Relaxed structures from a DFT study of an O vacancy near the interface of amorphous Al2O3 on amorphous InGaZn4O7

They can include metastable forms and reference structures, such as a clean host or a free molecule. Learned potentials proposed many of the starting structures, and made any amorphous part.

A periodic cell (Al52Ga11In11O154Zn44, charge +1, net moment 1 μB), relaxed in r2SCAN:
272
Lattice="11 0 0 0 11 0 0 0 25.5228" pbc="T T T"
Al 3.649 1.352 0.034
Zn 0.556 1.311 0.147
Zn 3.598 4.399 0.068
O 8.57 7.741 0.146
O 5.556 3.918 0.178
Al 10.704 4.584 0.337
Zn 2.244 6.974 0.387
Zn 10.518 7.91 0.447
Zn 5.107 8.627 0.376
Ga 6.652 0.495 0.533
O 7.02 9.725 0.567
In 7.571 5.797 0.669
O 3.23 8.849 0.781
Zn 8.619 2.32 1.407
O 3.011 5.609 1.437
O 6.018 7.184 1.419
O 3.984 1.872 1.688
O 10.427 1.559 1.768
O 6.881 1.358 2.14
O 7.771 3.982 2.076
O 10.894 4.485 2.11
O 0.898 7.605 2.075
In 7.747 8.43 2.104
In 5.72 3.196 2.298
Zn 4.476 6.516 2.395
O 8.724 6.592 2.537
Zn 1.383 5.694 2.596
Zn 2.387 8.897 2.613
Zn 10.668 10.885 2.691
O 9.539 9.341 2.907
Ga 3.05 0.958 3.013
O 1.652 10.684 2.974
Zn 0.372 2.784 3.079
O 4.878 4.875 3.335
Zn 10.494 7.667 3.502
O 3.794 7.907 3.616
O 6.931 9.568 3.622
In 8.958 4.83 3.653
O 2.17 2.421 3.779
O 4.363 10.978 3.823
Zn 6.265 0.629 3.873
O 5.451 2.513 4.407
O 2.006 5.446 4.448
Zn 5.271 8.932 4.453
O 10.251 3.363 4.602
Ga 8.615 10.01 4.562
O 10.246 0.159 4.702
In 3.462 3.804 4.676
O 0.94 8.388 4.84
Zn 5.745 5.727 4.853
O 10.065 6.297 5.008
Zn 1.029 10.336 4.987
Zn 2.616 7.286 5.067
O 7.59 5.146 5.248
O 7.627 0.404 5.358
O 6.261 7.399 5.628
Zn 4.182 0.484 5.704
Zn 9.447 1.63 5.719
In 0.398 4.786 5.711
O 8.898 8.603 5.714
Ga 8.057 6.887 5.918
O 4.693 4.609 6.135
O 2.313 0.165 6.161
O 4.988 9.751 6.196
In 6.395 3.154 6.308
In 10.733 7.875 6.546
O 1.823 3.537 6.604
O 8.329 2.739 6.756
O 3.227 7.675 6.852
Zn 6.571 10.801 6.879
O 5.317 1.414 7.037
Zn 1.403 1.615 6.984
Zn 5.247 8.151 7.26
Zn 2.702 9.551 7.373
O 0.581 6.05 7.48
O 10.581 1.447 7.575
O 8.836 6.955 7.693
O 0.734 9.261 7.654
Zn 4.71 5.191 7.963
O 6.209 3.986 8.335
Zn 2.288 6.793 8.262
Zn 9.308 2.77 8.386
Ga 2.033 3.804 8.449
O 6.644 9.663 8.434
Zn 10.903 10.763 8.472
Zn 4.195 1.092 8.551
O 5.616 6.785 8.584
O 2.531 2.017 8.68
Zn 10.19 5.823 8.875
O 3.787 10.219 8.884
In 8.201 8.477 9.014
O 3.129 5.107 9.097
Zn 7.213 5.471 9.248
O 8.961 4.461 9.359
O 0.638 3.663 9.649
O 9.382 10.099 9.596
Zn 6.366 2.757 9.761
O 2.455 7.676 9.925
O 8.312 2.071 10.054
Zn 5.656 10.189 10.095
O 1.042 10.929 10.129
O 5.272 1.265 10.259
O 10.5 7.123 10.305
O 7.489 7.134 10.437
Zn 5.385 7.319 10.405
In 1.565 1.861 10.613
In 2.761 9.668 10.621
Ga 8.462 0.373 10.71
O 6.783 4.243 11.097
Ga 1.146 7.244 11.09
Ga 8.543 3.72 11.162
Zn 3.47 5.009 11.184
Zn 10.645 9.799 11.19
O 3.231 3.091 11.312
O 4.668 8.904 11.291
Zn 0.411 4.497 11.381
O 7.122 10.388 11.371
Zn 8.958 7.014 11.69
Ga 4.398 1.762 11.815
O 9.652 5.037 11.923
O 4.851 6.135 11.945
O 9.818 0.389 11.962
O 1.172 8.853 12.02
O 3.09 0.337 12.057
O 1.721 5.776 12.128
O 0.591 2.754 12.297
O 9.392 8.708 12.628
Zn 6.449 5.311 12.694
O 8.472 2.632 12.851
Ga 10.128 1.821 12.996
Zn 4.714 7.868 12.983
Zn 7.694 9.613 13.021
O 7.924 6.338 13.591
Zn 0.034 8.625 13.609
Al 2.952 0.043 13.796
Zn 9.698 5.591 13.794
O 2.99 7.511 13.91
Zn 1.629 2.756 14.041
Al 2.066 6.014 13.995
Zn 4.55 3 14.134
O 6.287 8.403 14.084
O 2.832 4.363 14.193
O 0.237 6.773 14.26
O 3.157 1.611 14.445
O 6.364 4.11 14.357
O 0.112 1.412 14.454
O 4.129 9.9 14.468
Ga 8.03 3.235 14.575
O 1.563 10.003 14.639
O 7.22 10.679 14.608
O 9.796 3.928 14.742
Al 7.496 7.39 14.976
Al 2.906 8.762 15.099
Al 5.769 9.863 15.242
Al 0.365 0.119 15.555
O 8.992 7.863 15.842
O 7.961 1.935 15.88
O 1.815 5.94 15.904
O 9.758 10.43 15.871
Al 8.151 0.218 15.958
Al 5.913 4.843 16.042
O 4.336 5.707 16.008
O 4.651 3.264 16.11
Al 2.997 4.424 16.098
Al 0.26 6.75 16.089
O 1.434 3.297 16.183
Al 10.727 3.89 16.234
O 6.756 6.44 16.235
O 5.357 0.221 16.554
O 3.145 8.312 16.726
O 6.306 8.931 16.681
O 10.217 5.546 16.806
O 7.512 4.211 16.887
O 0.398 8.313 16.942
Al 9.73 8.998 16.931
O 0.912 0.582 17.065
Al 4.885 1.827 17.119
O 9.91 2.926 17.365
Al 3.521 6.465 17.448
Al 1.624 2.054 17.508
Al 8.021 2.583 17.605
Al 8.602 5.416 17.624
O 7.772 10.988 17.707
Al 6.397 7.491 17.797
O 3.304 1.592 17.906
O 3.069 4.678 17.9
Al 1.878 8.62 18
Al 6.091 10.271 17.97
O 6.21 2.433 18.198
O 5.017 6.556 18.458
O 7.757 6.623 18.591
O 2.36 7.088 18.644
O 9.514 9.431 18.639
O 2.284 10.081 18.835
O 1.123 2.942 18.937
O 8.79 1.895 19.142
O 5.959 8.845 19.069
Al 8.954 0.133 19.244
Al 10.216 3.077 19.178
O 9.124 4.56 19.161
O 5.129 0.207 19.306
Al 3.361 0.417 19.251
Al 2.514 4.16 19.483
Al 5.757 3.108 19.75
O 0.763 8.452 20.002
Al 10.022 8.51 20.046
O 3.954 3.094 20.106
O 6.454 4.705 20.083
O 1.139 5.26 20.093
Al 5.193 5.937 20.104
Al 8.162 5.645 20.201
O 10.695 0.266 20.253
Al 2.055 6.9 20.365
Al 1.209 10.183 20.409
O 9.367 6.995 20.463
O 7.766 10.777 20.549
O 3.569 5.569 20.645
Al 5.038 8.649 20.569
O 2.467 0.465 20.791
Al 6.128 0.353 20.88
O 10.558 3.019 20.981
O 3.308 8.316 20.964
O 5.925 2.078 21.166
O 5.869 7.171 21.185
Al 0.593 4.351 21.466
O 9.563 9.194 21.628
O 5.278 10 21.645
Al 10.761 1.412 21.695
Al 4.261 2.634 21.865
O 8.377 5.574 22.046
O 2.213 3.743 22.068
O 1.831 6.643 22.149
Al 9.053 7.315 22.192
Al 8.418 10.466 22.225
O 0.978 10.057 22.328
O 9.239 1.117 22.52
Al 3.305 5.33 22.539
Al 2.374 0.317 22.588
O 3.978 1.149 22.786
O 4.734 4.092 22.815
Al 2.982 8.073 22.755
O 6.847 0.31 22.972
O 1.081 1.596 22.963
O 10.789 4.828 22.976
O 7.644 7.979 22.972
Al 5.992 7.23 23.083
O 4.224 6.832 23.151
O 10.456 7.507 23.274
O 7.566 3.378 23.387
Al 8.96 4.588 23.353
Al 10.644 9.317 23.379
Al 5.084 10.56 23.39
Al 7.902 1.654 23.547
O 3.271 9.842 23.482
Al 0.827 6.363 23.673
Al 1.679 3.261 23.799
O 8.99 9.947 23.891
Al 6.061 4.226 24.002
O 2.292 5.096 24.099
O 5.763 8.865 24.086
O 6.564 5.891 24.191
O 1.953 7.869 24.233
Al 7.719 8.893 24.55
O 3.071 2.753 24.758
Al 2.145 9.573 25.02
O 5.07 0.406 25.082
O 0.42 3.163 25.1
O 9.084 4.716 25.133
O 0.319 9.557 25.087
O 8.008 1.474 25.274
O 0.344 6.159 25.424
O 2.203 0.329 25.488

A periodic cell (Al52Ga11In11O154Zn44, charge +2), relaxed in r2SCAN:
272
Lattice="11 0 0 0 11 0 0 0 25.5228" pbc="T T T"
O 2.184 0.319 0.009
Al 3.624 1.35 0.032
Zn 3.57 4.395 0.042
Zn 0.547 1.317 0.172
O 5.523 3.907 0.166
O 8.56 7.749 0.178
Al 10.686 4.578 0.366
Zn 2.273 6.949 0.358
Zn 10.521 7.901 0.419
Zn 5.096 8.632 0.384
Ga 6.658 0.498 0.489
O 7.01 9.728 0.59
In 7.555 5.819 0.656
O 3.215 8.83 0.788
Zn 8.608 2.322 1.395
O 2.995 5.589 1.449
O 6.01 7.193 1.455
O 3.944 1.877 1.691
O 10.41 1.564 1.814
O 6.875 1.361 2.1
O 7.736 3.99 2.058
O 0.872 7.599 2.103
In 7.743 8.45 2.125
In 5.679 3.186 2.232
O 10.842 4.472 2.165
Zn 4.463 6.493 2.392
Zn 1.359 5.7 2.577
O 8.707 6.61 2.584
Zn 2.369 8.888 2.599
Zn 10.661 10.891 2.734
Ga 3.034 0.947 3.012
O 9.521 9.356 2.977
O 1.638 10.67 3.008
Zn 0.323 2.76 3.158
O 4.837 4.849 3.364
Zn 10.46 7.658 3.497
In 8.935 4.809 3.616
O 3.776 7.882 3.62
O 6.947 9.574 3.681
Zn 6.272 0.544 3.768
O 2.142 2.399 3.816
O 4.353 10.92 3.777
O 5.416 2.425 4.282
Zn 5.257 8.896 4.417
O 1.944 5.449 4.46
Ga 8.65 10.024 4.625
O 10.172 3.346 4.712
In 3.402 3.819 4.691
O 10.269 0.171 4.772
Zn 5.744 5.701 4.837
O 0.899 8.377 4.856
Zn 1.048 10.338 5.017
O 9.907 6.316 5.059
Zn 2.579 7.298 5.06
O 7.547 4.941 5.257
O 7.658 0.48 5.353
Zn 4.248 0.45 5.65
O 6.338 7.33 5.578
In 0.344 4.825 5.732
Zn 9.421 1.623 5.867
Ga 8.117 6.832 5.922
O 8.865 8.667 5.874
In 6.468 3.08 5.96
O 4.773 4.475 6.149
O 2.386 0.181 6.154
O 5.05 9.716 6.172
O 1.818 3.559 6.594
In 10.73 7.961 6.585
O 3.248 7.681 6.83
Zn 1.47 1.627 6.942
Zn 6.625 10.728 6.854
O 5.397 1.432 6.961
O 8.135 2.586 7.125
Zn 5.3 8.108 7.228
O 0.526 6.14 7.423
Zn 2.746 9.556 7.368
O 10.642 1.499 7.537
O 0.769 9.359 7.639
O 8.691 6.827 7.745
Zn 4.671 5.078 7.957
Zn 2.274 6.789 8.211
O 6.676 9.627 8.437
Zn 4.214 1.099 8.468
Ga 1.952 3.812 8.454
O 5.599 6.701 8.52
Zn 7.001 2.158 8.635
Zn 9.701 2.876 8.57
Zn 10.985 10.846 8.558
O 2.553 2.082 8.762
O 5.931 3.894 8.899
Zn 10.169 5.73 8.898
O 3.803 10.248 8.869
Zn 7.215 5.572 9.034
O 3.061 5.116 9.053
In 8.268 8.479 9.053
O 0.373 3.945 9.382
O 8.746 4.458 9.383
O 9.435 10.112 9.616
O 5.639 1.368 9.853
O 2.411 7.586 9.917
O 8.544 2.014 10.052
Zn 5.663 10.271 10.117
O 10.408 7.116 10.246
O 1.113 10.984 10.166
O 7.468 7.11 10.425
Zn 5.449 7.321 10.364
Ga 5.344 3.096 10.521
In 2.766 9.559 10.581
Ga 8.511 0.341 10.791
In 2.149 1.709 10.836
Ga 1.041 7.213 11.058
Ga 8.427 3.625 11.163
Zn 3.369 5.208 11.162
O 4.705 8.871 11.238
Zn 10.727 9.835 11.207
O 3.675 3.256 11.257
Zn 0.362 4.385 11.312
O 7.124 10.397 11.403
O 6.649 3.888 11.55
Zn 8.925 6.986 11.702
O 3.266 0.227 11.825
O 9.602 4.943 11.872
O 4.901 6.143 11.915
O 1.158 8.794 11.983
O 9.822 0.287 12.086
O 1.641 5.734 12.079
O 0.801 2.684 12.164
O 9.381 8.653 12.633
Zn 6.454 5.386 12.788
Ga 10.296 1.795 12.931
O 8.604 2.55 12.854
Zn 4.734 7.859 12.969
Zn 7.736 9.612 13.056
Al 3.619 0.246 13.465
O 7.963 6.328 13.599
Zn 0.009 8.655 13.646
Zn 9.735 5.532 13.742
O 2.995 7.513 13.851
Al 2.025 6.044 13.994
O 3.492 1.766 14.146
Zn 1.754 2.703 14.093
Zn 4.598 3.321 14.109
O 6.293 8.37 14.115
O 2.835 4.407 14.179
O 0.226 6.725 14.228
O 0.289 1.39 14.387
O 6.41 4.116 14.414
O 4.144 9.918 14.425
Ga 8.08 3.18 14.538
O 7.192 10.67 14.623
O 9.834 3.893 14.731
O 1.302 9.729 14.729
Al 7.545 7.383 14.995
Al 2.817 8.814 15.003
Al 5.777 9.81 15.285
Al 0.381 0.066 15.511
O 9.055 7.874 15.827
O 7.946 1.939 15.884
O 1.81 5.971 15.898
O 9.74 10.476 15.906
Al 8.127 0.222 15.977
O 4.368 5.729 16.005
Al 3.001 4.469 16.12
Al 5.946 4.844 16.118
Al 0.226 6.767 16.073
O 1.473 3.296 16.166
O 4.644 3.296 16.15
Al 10.747 3.887 16.236
O 6.821 6.433 16.263
O 5.339 0.196 16.564
O 3.167 8.355 16.635
O 6.361 8.924 16.714
O 10.214 5.533 16.793
Al 9.752 9.021 16.947
O 0.978 0.576 16.991
O 7.511 4.204 16.959
O 0.382 8.281 17.009
Al 4.89 1.828 17.118
O 9.93 2.91 17.36
Al 3.551 6.508 17.442
Al 1.634 2.049 17.503
Al 8.022 2.57 17.62
Al 8.618 5.414 17.644
O 7.755 0.014 17.731
Al 6.435 7.491 17.83
O 3.311 1.594 17.911
O 3.061 4.737 17.905
Al 1.925 8.659 17.907
Al 6.089 10.274 17.997
O 6.208 2.409 18.214
O 5.052 6.543 18.452
O 7.787 6.628 18.621
O 2.42 7.173 18.643
O 9.504 9.437 18.659
O 2.256 10.084 18.836
O 1.135 2.956 18.924
O 5.955 8.842 19.088
O 8.803 1.903 19.155
Al 10.231 3.08 19.176
O 9.157 4.566 19.178
Al 8.95 0.138 19.261
O 5.111 0.194 19.324
Al 3.347 0.413 19.253
Al 2.523 4.192 19.48
Al 5.758 3.11 19.756
O 3.953 3.111 20.105
O 6.464 4.704 20.095
O 1.143 5.288 20.082
Al 5.201 5.939 20.11
O 0.752 8.434 20.091
Al 10.017 8.507 20.065
Al 8.179 5.637 20.218
O 10.692 0.26 20.263
Al 2.031 6.95 20.354
Al 1.204 10.167 20.421
O 9.373 6.99 20.494
O 3.572 5.584 20.644
Al 5.028 8.655 20.587
O 7.756 10.787 20.564
O 2.457 0.458 20.798
Al 6.114 0.356 20.885
O 10.576 3.024 20.979
O 3.3 8.339 20.987
O 5.912 2.08 21.177
O 5.858 7.176 21.202
Al 0.596 4.371 21.454
Al 10.76 1.415 21.694
O 9.546 9.193 21.651
O 5.279 10.002 21.665
Al 4.244 2.642 21.863
O 2.209 3.756 22.07
O 8.373 5.572 22.069
O 1.825 6.641 22.154
Al 9.044 7.315 22.213
Al 8.408 10.473 22.237
O 0.965 10.071 22.356
O 9.236 1.123 22.52
Al 3.294 5.342 22.528
Al 2.361 0.324 22.593
O 3.966 1.155 22.793
O 4.721 4.098 22.818
Al 2.969 8.079 22.763
O 6.84 0.319 22.996
O 1.071 1.607 22.973
O 10.797 4.817 22.987
O 7.635 7.966 23.003
Al 5.977 7.236 23.094
O 4.211 6.841 23.17
O 10.441 7.505 23.311
O 7.561 3.389 23.399
Al 8.968 4.583 23.363
Al 10.628 9.323 23.385
Al 5.069 10.57 23.396
Al 7.9 1.666 23.537
O 3.258 9.85 23.503
Al 0.819 6.359 23.679
Al 1.648 3.265 23.794
O 8.975 9.952 23.908
Al 6.049 4.229 23.994
O 2.285 5.103 24.107
O 5.757 8.873 24.105
O 6.536 5.895 24.218
O 1.934 7.871 24.241
Al 7.708 8.895 24.563
O 3.035 2.744 24.758
Al 2.128 9.573 25.027
O 5.054 0.411 25.09
O 0.406 3.164 25.13
O 9.077 4.727 25.148
O 0.303 9.556 25.104
O 8.026 1.479 25.263
O 0.35 6.144 25.451

A periodic cell (Al52Ga11In11O154Zn44), relaxed in r2SCAN:
272
Lattice="11 0 0 0 11 0 0 0 25.5228" pbc="T T T"
Al 3.628 1.339 0.058
Zn 3.579 4.393 0.061
Zn 0.555 1.309 0.227
O 5.534 3.904 0.176
O 8.556 7.74 0.162
Al 10.686 4.565 0.355
Zn 2.239 6.971 0.385
Zn 10.51 7.895 0.428
Zn 5.085 8.624 0.373
Ga 6.644 0.494 0.518
O 7.008 9.724 0.573
In 7.553 5.802 0.668
O 3.206 8.835 0.785
Zn 8.605 2.304 1.425
O 2.985 5.599 1.442
O 5.998 7.189 1.426
O 3.951 1.867 1.712
O 10.406 1.549 1.834
O 6.863 1.364 2.122
O 7.742 3.976 2.071
O 10.843 4.468 2.142
O 0.859 7.603 2.064
In 7.728 8.444 2.122
In 5.682 3.191 2.298
Zn 4.451 6.518 2.396
Zn 1.342 5.697 2.578
O 8.678 6.589 2.553
Zn 2.34 8.906 2.627
Zn 10.695 10.889 2.813
O 9.513 9.352 2.959
O 1.649 10.687 3.004
Ga 3.026 0.954 3.058
Zn 0.307 2.774 3.171
O 4.843 4.871 3.336
Zn 10.461 7.668 3.499
In 8.909 4.816 3.649
O 3.773 7.916 3.612
O 6.927 9.579 3.653
Zn 6.291 0.62 3.85
O 2.14 2.443 3.792
O 4.386 10.984 3.815
O 5.465 2.503 4.408
O 1.924 5.48 4.441
Zn 5.223 8.982 4.446
Ga 8.614 10.01 4.613
O 10.163 3.367 4.704
In 3.387 3.851 4.695
O 10.241 0.162 4.788
Zn 5.705 5.754 4.846
O 0.892 8.37 4.803
O 9.92 6.313 5.03
Zn 2.58 7.316 5.065
Zn 0.975 10.312 5.238
O 7.533 5.019 5.283
O 7.636 0.443 5.357
O 6.314 7.397 5.567
Zn 4.286 0.593 5.687
In 0.345 4.835 5.739
O 8.874 8.645 5.832
Zn 9.375 1.589 5.909
Ga 8.083 6.855 5.92
O 2.428 0.273 6.11
O 4.629 4.665 6.109
In 6.426 3.24 6.22
O 5.01 9.798 6.207
O 1.824 3.612 6.611
In 10.729 7.95 6.566
O 3.235 7.77 6.813
Zn 6.596 10.86 6.923
Zn 1.501 1.672 6.957
O 5.354 1.495 7.073
O 8.14 2.448 7.186
Zn 5.323 8.183 7.238
O 0.77 9.536 7.349
O 0.537 6.181 7.417
Zn 2.862 9.673 7.363
O 10.675 1.529 7.524
O 8.687 6.854 7.734
Zn 4.663 5.154 7.985
O 6.224 4.068 8.232
Zn 2.327 6.809 8.18
O 6.668 9.656 8.42
Zn 9.645 2.872 8.52
Ga 1.981 3.836 8.49
O 5.564 6.797 8.537
Zn 10.997 10.864 8.507
Zn 4.253 1.275 8.658
O 2.492 2.079 8.751
Zn 6.901 2.42 8.945
Zn 7.27 5.609 8.917
Zn 10.213 5.731 8.921
O 3.813 10.371 8.944
O 3.074 5.164 9.075
In 8.233 8.499 9.067
O 0.392 3.999 9.381
O 8.793 4.47 9.389
O 9.468 10.102 9.549
O 2.327 7.735 9.818
O 5.626 1.417 10.095
O 8.561 2.029 10.074
Zn 5.656 10.287 10.105
O 1.084 10.936 10.125
O 10.417 7.147 10.243
O 7.479 7.09 10.398
Zn 5.46 7.295 10.396
In 2.787 9.608 10.641
Ga 8.533 0.325 10.719
In 2.072 1.664 10.848
Ga 1.076 7.209 11.017
O 3.554 3.145 11.17
Ga 8.418 3.679 11.156
Zn 3.473 5.049 11.219
O 4.708 8.88 11.24
Zn 10.724 9.789 11.178
O 6.601 3.937 11.309
Zn 0.384 4.395 11.31
O 7.208 10.27 11.294
Ga 5.305 2.494 11.67
Zn 8.916 6.979 11.692
O 9.626 4.963 11.884
O 4.896 6.148 11.946
O 9.809 0.255 12.049
O 1.674 5.749 12.044
O 1.16 8.761 12.013
O 2.962 0.179 12.07
O 0.72 2.671 12.151
O 9.411 8.649 12.635
O 8.574 2.564 12.828
Zn 6.428 5.269 12.771
Ga 10.24 1.773 12.891
Zn 4.742 7.881 12.962
Zn 7.751 9.61 13.02
O 7.968 6.366 13.538
Zn 0.045 8.591 13.617
Al 2.962 0.001 13.776
Zn 9.715 5.556 13.752
O 3.001 7.481 13.871
Zn 4.736 2.536 14.027
Zn 1.683 2.731 14.038
Al 2.03 6.016 13.959
O 6.315 8.384 14.079
O 2.702 4.387 14.163
O 0.266 6.712 14.283
O 0.16 1.412 14.403
O 6.591 4.174 14.42
O 4.146 9.852 14.441
O 3.096 1.511 14.54
Ga 8.13 3.176 14.531
O 1.551 9.933 14.642
O 7.239 10.659 14.605
O 9.86 3.923 14.734
Al 7.542 7.378 14.954
Al 2.918 8.724 15.07
Al 5.782 9.828 15.223
Al 0.4 0.12 15.519
O 9.024 7.88 15.827
O 7.992 1.923 15.882
O 9.787 10.441 15.867
Al 8.171 0.205 15.95
O 4.686 3.179 15.965
Al 3.068 4.371 16.007
Al 5.994 4.811 16.011
O 4.405 5.647 15.976
O 1.913 6.01 15.978
Al 0.314 6.729 16.115
O 1.45 3.306 16.191
Al 10.752 3.882 16.238
O 6.83 6.424 16.234
O 5.364 0.19 16.534
O 3.201 8.316 16.704
O 6.306 8.906 16.675
O 10.242 5.54 16.819
O 0.425 8.307 16.947
Al 9.766 9.003 16.92
O 0.919 0.582 17.044
O 7.506 4.197 16.988
Al 4.881 1.804 17.064
O 9.918 2.927 17.367
Al 3.499 6.413 17.379
Al 1.643 2.05 17.482
Al 8.02 2.566 17.602
Al 8.62 5.407 17.64
O 7.778 10.963 17.701
Al 6.404 7.461 17.778
O 3.316 1.575 17.892
O 3.123 4.615 17.857
Al 1.933 8.606 17.949
Al 6.092 10.241 17.949
O 6.187 2.389 18.18
O 5.007 6.541 18.425
O 7.759 6.608 18.611
O 2.374 7.072 18.622
O 9.534 9.416 18.638
O 2.273 10.057 18.828
O 1.136 2.918 18.929
O 8.795 1.88 19.137
O 5.974 8.823 19.067
Al 8.954 0.114 19.233
Al 3.354 0.398 19.232
Al 10.226 3.066 19.171
O 9.16 4.562 19.187
O 5.116 0.163 19.297
Al 2.523 4.14 19.437
Al 5.744 3.089 19.724
O 3.946 3.077 20.101
O 6.448 4.682 20.076
O 1.157 5.236 20.077
Al 5.194 5.927 20.07
O 0.765 8.416 20.052
Al 10.027 8.493 20.052
Al 8.161 5.63 20.204
O 10.696 0.241 20.255
Al 2.056 6.89 20.346
Al 1.211 10.153 20.404
O 9.363 6.985 20.477
O 7.766 10.768 20.549
O 3.578 5.558 20.636
Al 5.045 8.635 20.561
Al 6.117 0.332 20.845
O 2.469 0.437 20.783
O 10.572 2.997 20.975
O 3.313 8.307 20.963
O 5.917 2.054 21.146
O 5.866 7.151 21.179
Al 0.608 4.329 21.453
O 9.556 9.181 21.637
O 5.291 9.983 21.647
Al 10.763 1.391 21.689
Al 4.258 2.62 21.853
O 2.219 3.727 22.076
O 8.37 5.56 22.056
O 1.832 6.619 22.142
Al 9.045 7.3 22.198
Al 8.411 10.458 22.227
O 0.974 10.047 22.334
O 9.24 1.105 22.52
Al 3.304 5.313 22.524
Al 2.37 0.306 22.58
Al 2.978 8.057 22.747
O 3.977 1.135 22.778
O 4.733 4.072 22.814
O 6.847 0.3 22.995
O 1.081 1.586 22.956
O 10.796 4.799 22.971
O 7.636 7.96 22.983
Al 5.984 7.215 23.077
O 4.22 6.817 23.151
O 10.45 7.486 23.283
O 7.564 3.366 23.394
Al 8.964 4.572 23.353
Al 10.635 9.303 23.371
Al 5.079 10.559 23.384
O 3.266 9.833 23.484
Al 7.907 1.642 23.552
Al 0.829 6.34 23.671
Al 1.666 3.24 23.801
O 8.981 9.933 23.893
Al 6.053 4.211 24.003
O 2.29 5.082 24.099
O 5.756 8.857 24.091
O 6.548 5.878 24.2
O 1.948 7.853 24.227
Al 7.706 8.885 24.554
O 3.054 2.733 24.768
Al 2.131 9.563 25.015
O 5.052 0.401 25.089
O 0.412 3.144 25.124
O 9.075 4.713 25.136
O 0.309 9.535 25.079
O 8.017 1.466 25.279
O 0.341 6.132 25.429
O 2.183 0.315 25.504
